Relaxed structures: amorphous Co50Ni21Ta18Y11

A learned potential made each cell by melting and quenching, and DFT then relaxed it at 0 K.

A cell of the glass, with its volume free (Co49Ni21Ta18Y11), relaxed in r2SCAN:
99
Lattice="11.1637 0 0 0 11.1637 0 0 0 11.1637" pbc="T T T"
Ta 2.287 2.936 0.176
Ni 1.115 9.127 0.524
Co 6.582 3.333 0.588
Co 10.801 2.038 0.724
Co 7.881 5.419 0.666
Ta 4.943 1.154 0.791
Ni 10.379 10.682 0.831
Y 3.31 6.797 1.01
Y 9.58 8.069 1.102
Ta 8.241 1.368 1.207
Co 2.187 0.497 1.301
Co 4.352 3.886 1.299
Ni 6.178 7.268 1.282
Co 4.822 9.521 1.505
Y 10.804 4.826 1.598
Co 1.242 2.495 2.328
Ni 0.939 7.309 2.306
Co 8.295 3.614 2.407
Co 6.561 0.06 2.556
Ni 7.046 8.927 2.562
Co 3.498 2.104 2.697
Co 2.554 4.623 2.742
Ta 6.24 5.023 2.701
Co 8.259 6.575 2.675
Ta 2.313 9.49 2.684
Co 8.76 10.474 2.737
Co 5.958 2.469 2.813
Ta 10.947 0.645 3.024
Co 10.931 9.324 3.118
Co 4.34 11.103 3.173
Ni 4.2 6.297 3.597
Co 4.613 8.591 3.632
Ni 10.438 3 3.807
Ta 8.076 1.669 4.002
Ni 2.118 0.447 4.063
Co 4.376 3.831 4.059
Co 6.508 7.258 4.066
Ni 0.795 5.254 4.159
Ni 10.698 7.211 4.199
Co 2.266 7.525 4.319
Co 8.86 8.544 4.319
Ta 1.962 2.93 4.612
Y 8.879 5.192 4.839
Ta 6.674 10.023 4.833
Ni 9.452 10.922 4.959
Ta 5.028 1.368 5.127
Co 6.584 3.319 5.247
Co 2.864 5.282 5.378
Co 0.202 1.263 5.467
Ta 3.619 9.983 5.519
Ta 5.528 5.667 5.682
Y 0.493 9.569 5.908
Co 9.436 2.324 5.996
Co 7.658 7.496 6.008
Co 0.94 6.765 6.103
Co 5.312 8.24 6.115
Co 7.666 0.765 6.321
Ni 2.357 1.138 6.414
Co 3.289 7.301 6.522
Ni 9.914 7.337 6.748
Ni 8.559 9.564 6.659
Ta 3.83 3.448 6.796
Y 0.211 4.31 6.897
Co 5.575 10.701 7.042
Co 8.202 3.926 7.09
Ni 9.864 0.255 7.383
Co 5.983 4.204 7.545
Ni 0.37 1.904 7.719
Co 6.315 1.917 7.719
Co 7.452 6.117 7.733
Co 4.126 1.261 7.898
Ni 2.595 5.335 7.868
Co 2.854 10.512 8.079
Ta 6.701 8.642 8.178
Co 4.236 8.781 8.261
Co 7.667 11.028 8.496
Ta 9.001 2.311 8.602
Ta 4.969 6.154 8.654
Co 2.238 2.919 8.764
Y 1.746 7.717 8.871
Y 9.757 9.021 8.994
Y 9.632 5.672 9.425
Ni 5.298 10.9 9.405
Co 7.21 4.412 9.591
Ta 4.945 3.15 9.678
Y 0.79 0.345 9.791
Co 11.084 3.115 9.885
Co 1.181 4.96 9.904
Co 3.369 1.1 10.084
Ni 6.932 1.555 10.112
Co 3.392 4.903 10.135
Ni 7.267 7.053 10.117
Co 9.213 0.408 10.187
Co 5.088 8.125 10.358
Ta 3.328 9.896 10.779
Co 8.885 3.288 10.925
Co 5.596 5.442 11.056
Ni 0.573 6.85 11.083
Y 7.115 9.898 11.134

A cell of the glass, with its volume free (Co51Ni21Ta18Y11), relaxed in r2SCAN:
101
Lattice="11.1957 0 0 0 11.1957 0 0 0 11.1957" pbc="T T T"
Ni 3.196 5.28 0.121
Co 8.99 4.878 0.241
Y 2.518 7.911 0.217
Co 5.388 7.505 0.427
Ni 2.925 0.025 0.572
Y 5.813 4.39 0.707
Co 8.416 2.709 0.814
Ni 10.156 1.031 0.949
Co 1.321 1.725 0.998
Co 6.626 9.46 0.956
Co 7.792 0.43 1.051
Co 5.359 0.651 1.084
Ni 10.956 7.701 1.331
Y 8.367 7.301 1.409
Y 0.587 10.251 1.724
Ta 10.663 3.6 1.825
Ni 1.205 5.618 1.875
Co 6.786 2.166 2.343
Ni 9.176 10.118 2.321
Y 2.899 3.534 2.491
Ni 3.393 6.413 2.472
Y 3.928 9.485 2.604
Ni 8.04 4.391 2.654
Co 10.279 5.849 2.967
Co 2.565 0.638 3.062
Y 5.917 6.841 3.124
Co 0.518 1.787 3.23
Ta 9.15 1.354 3.298
Ni 4.704 1.513 3.291
Ni 5.6 3.891 3.361
Ta 1.134 7.679 3.491
Y 6.699 10.65 3.509
Ni 9.85 8.377 3.696
Ni 0.427 4.077 4.138
Ni 10.979 10.711 4.219
Co 8.525 6.459 4.315
Co 2.068 5.696 4.52
Co 4.299 5.26 4.684
Ni 2.075 9.7 4.723
Ta 9.134 3.899 4.822
Co 3.544 7.605 4.757
Co 6.902 4.907 5.14
Co 8.846 10.533 5.087
Ta 6.237 2.378 5.206
Co 10.994 6.233 5.236
Ni 5.199 9.15 5.216
Co 1.523 0.731 5.274
Co 10.73 2.06 5.332
Ta 4.051 0.216 5.444
Co 5.815 6.808 5.728
Ta 7.683 8.484 5.65
Y 2.757 3.185 5.85
Ni 8.387 1.454 5.938
Ta 10.598 8.882 5.97
Co 1.66 7.793 6.17
Co 6.465 11.096 6.264
Co 8.974 5.923 6.502
Co 10.456 0.16 6.715
Co 10.819 4.208 6.667
Co 5.205 4.445 6.706
Ni 1.702 5.47 6.887
Co 3.471 9.335 6.967
Co 1.383 10.349 7.081
Co 7.524 3.618 7.179
Ta 3.864 6.739 7.205
Co 0.863 1.862 7.332
Co 4.975 2.103 7.374
Co 5.993 8.579 7.463
Co 2.934 0.806 7.617
Ta 6.88 6.081 7.848
Ta 9.629 2.346 7.931
Co 8.613 8.053 7.869
Ta 8.353 10.561 7.924
Ta 11.017 6.717 7.98
Ta 5.216 10.75 8.349
Co 6.98 1.6 8.415
Ni 10.597 9.442 8.375
Ni 3.502 4.429 8.454
Co 1.761 8.446 8.503
Ta 0.95 3.886 8.775
Co 9.428 4.937 8.805
Ni 5.809 3.843 9.001
Co 2.108 6.248 9.233
Co 4.216 8.29 9.22
Ni 2.924 10.368 9.398
Y 0.515 0.456 9.682
Co 4.809 6.112 9.727
Co 7.955 3.486 9.771
Ta 6.819 8.431 9.77
Co 9.259 7.188 10.021
Co 8.833 1.159 10.099
Y 3.708 2.102 10.09
Co 7.216 5.887 10.219
Co 0.1 8.29 10.189
Co 6.939 10.887 10.155
Co 10.334 3.028 10.48
Co 6.476 1.942 10.726
Ta 0.038 5.757 10.864
Ta 9.202 9.834 10.864
Co 4.74 9.983 10.885
Co 1.545 3.728 11.19

A cell of the glass, with its volume free (Co49Ni21Ta18Y11), relaxed in r2SCAN:
99
Lattice="11.145 0 0 0 11.145 0 0 0 11.145" pbc="T T T"
Ni 10.039 7.829 0.12
Co 6.846 4.492 0.253
Ni 7.641 8.465 0.272
Co 9.94 1.574 0.405
Ni 0.332 9.977 0.542
Co 5.1 2.867 0.561
Ni 1.431 5.191 0.822
Y 4.896 9.045 0.848
Ni 7.881 0.034 1.034
Ta 9.646 4.202 0.984
Ta 1.308 7.837 1.137
Co 7.471 2.379 1.319
Co 5.452 0.776 1.544
Ni 2.533 10.383 1.519
Co 8.049 6.449 1.639
Co 0.833 2.963 1.67
Ni 10.537 6.297 1.895
Co 3.401 4.082 1.974
Ta 5.567 5.84 1.954
Ta 3.101 1.565 2.136
Co 0.507 0.613 2.15
Y 9.41 9.289 2.337
Co 2.982 6.399 2.466
Ni 6.841 8.303 2.726
Ta 9.442 1.738 2.835
Ta 5.493 3.087 2.952
Co 0.727 9.648 3.09
Ta 8.015 4.391 3.345
Co 2.649 8.596 3.267
Co 4.346 10.139 3.278
Ta 6.855 10.912 3.277
Co 10.494 4.233 3.406
Co 1.751 4.45 3.412
Co 4.715 7.677 3.444
Ni 8.957 6.809 3.84
Co 0.785 2.237 3.865
Co 2.267 0.083 3.974
Co 4.299 5.146 4.147
Co 4.832 1.011 4.266
Ni 7.3 2.018 4.262
Y 0.549 6.906 4.331
Co 10.878 0.128 4.43
Co 3.123 2.772 4.362
Ta 6.516 6.473 4.741
Co 7.823 8.713 4.867
Co 5.676 9.452 5.048
Ni 8.577 11.087 5.045
Co 10.089 9.115 5.174
Co 5.445 3.354 5.444
Ni 0.605 3.939 5.49
Co 9.77 5.154 5.537
Co 1.274 9.619 5.463
Y 9.372 2.454 5.947
Y 3.608 7.616 5.895
Co 3.643 10.614 5.854
Co 7.675 4.751 6.224
Ta 6.348 0.685 6.314
Y 1.365 1.251 6.446
Co 8.89 7.148 6.353
Co 4.096 1.769 6.561
Y 2.883 4.428 6.628
Co 5.437 5.21 6.746
Ni 0.499 6.013 6.941
Ni 6.255 7.671 6.929
Co 10.323 10.785 6.94
Ta 8.036 9.516 7.212
Ni 6.847 2.842 7.338
Ta 11.036 8.404 7.409
Co 5.39 9.851 7.482
Ni 2.355 9.275 7.626
Co 8.509 0.797 7.836
Ta 0.181 3.814 8.049
Co 9.455 5.482 8.001
Co 2.087 6.938 8.345
Ta 3.533 0.112 8.49
Ta 7.043 5.999 8.562
Co 4.311 5.907 8.748
Co 10.673 1.521 8.839
Co 0.906 10.721 8.768
Co 2.148 2.302 8.864
Co 9.142 7.743 8.911
Ta 4.313 8.296 9
Y 4.846 3.221 9.053
Co 6.887 8.483 9.253
Y 8.493 3.192 9.493
Co 2.229 4.809 9.552
Co 0.785 8.438 9.729
Y 6.417 0.17 9.754
Ta 11.113 6.042 9.926
Y 9.52 10.28 9.952
Co 2.626 9.715 10.334
Ni 0.305 3.4 10.485
Co 8.538 6.032 10.548
Ni 5.865 6.725 10.632
Ni 2.91 6.986 10.686
Ni 3.849 0.869 10.832
Ta 1.311 0.994 10.874
Co 2.709 3.13 11.117
Ni 4.191 5.086 11.113

A cell of the glass, with its volume free (Co51Ni21Ta18Y11), relaxed in r2SCAN:
101
Lattice="11.1892 0 0 0 11.1892 0 0 0 11.1892" pbc="T T T"
Co 1.852 7.531 0.237
Ni 10.606 8.078 0.292
Y 4.864 6.789 0.452
Y 10.704 3.181 0.638
Ni 6.795 4.515 0.64
Ta 3.295 9.764 0.609
Co 2.472 5.297 0.837
Co 5.736 9.483 0.843
Ta 7.627 11.056 0.813
Ni 0.793 0.501 1.013
Co 3.084 0.973 0.978
Ni 9.134 5.29 1.031
Co 1.931 2.848 1.173
Ta 4.418 3.303 1.151
Y 8.061 7.729 1.218
Co 10.081 10.164 1.367
Co 6.675 2.138 1.458
Ta 0.114 6.258 1.847
Co 1.056 9.159 1.826
Co 9.247 1.306 2.034
Ta 5.051 0.455 2.453
Co 8.18 3.606 2.517
Co 2.37 6.962 2.534
Ni 4.319 5.233 2.87
Co 10.224 8.166 2.937
Ni 6.863 5.648 3.015
Co 2.722 10.716 3.001
Ni 6.889 9.878 3.07
Ni 3.299 2.275 3.19
Co 10.375 4.078 3.174
Ta 1.861 4.366 3.292
Y 4.64 8.352 3.254
Co 7.261 1.146 3.452
Y 0.612 1.208 3.647
Ta 5.905 3.273 3.763
Co 9.238 6.023 3.75
Co 7.834 7.873 3.86
Y 9.298 10.435 4.131
Ta 1.191 8.645 4.155
Ni 9.097 2.266 4.382
Co 0.32 6.247 4.424
Co 2.925 6.35 4.691
Co 5.179 10.543 4.81
Ni 3.779 3.984 5.027
Co 7.858 4.335 5.016
Ta 5.518 5.916 5.231
Ta 4.061 1.345 5.328
Co 10.852 3.67 5.311
Ni 1.883 2.582 5.357
Ni 2.694 10.186 5.419
Ni 9.883 8.105 5.509
Co 7.879 6.568 5.706
Co 4.43 8.247 5.799
Ta 6.816 8.985 5.769
Co 1.586 4.803 5.952
Co 0.304 10.11 6.094
Ni 10.252 1.14 6.207
Y 7.173 1.051 6.282
Co 5.737 3.561 6.48
Co 8.926 3.305 6.782
Co 1.75 0.737 6.903
Y 1.989 7.534 6.948
Ni 9.054 10.221 6.935
Ni 3.734 5.367 6.994
Y 10.205 5.798 7.189
Co 0.476 2.724 7.321
Ta 4.311 10.407 7.339
Ni 7.357 5.209 7.521
Ta 3.117 2.895 7.605
Ni 8.247 7.915 7.725
Co 10.668 8.711 7.795
Co 1.829 9.919 8.02
Y 5.404 7.476 8.13
Ni 6.842 10.01 8.06
Co 1.561 4.891 8.254
Co 11.009 11.116 8.263
Co 5.117 1.41 8.441
Co 7.203 2.901 8.379
Ta 9.429 1.728 8.681
Co 10.851 3.786 9.165
Y 5.058 4.564 9.251
Co 0.607 7.62 9.36
Co 3.145 0.074 9.537
Co 3.091 8.674 9.515
Ta 9.149 9.699 9.547
Co 7.312 0.527 9.559
Co 2.717 6.338 9.621
Ta 1.186 1.591 9.68
Ta 8.566 4.581 9.779
Ni 9.378 7.041 9.764
Co 5.142 9.909 9.751
Ni 7.054 6.433 9.944
Co 3.62 2.315 10.16
Co 2.032 3.981 10.25
Co 7.032 8.753 10.161
Co 6.103 2.52 10.398
Ta 0.766 9.912 10.437
Co 0.13 5.685 10.471
Co 9.941 0.539 10.784
Co 8.29 2.388 10.958
Co 5.138 0.6 11.066
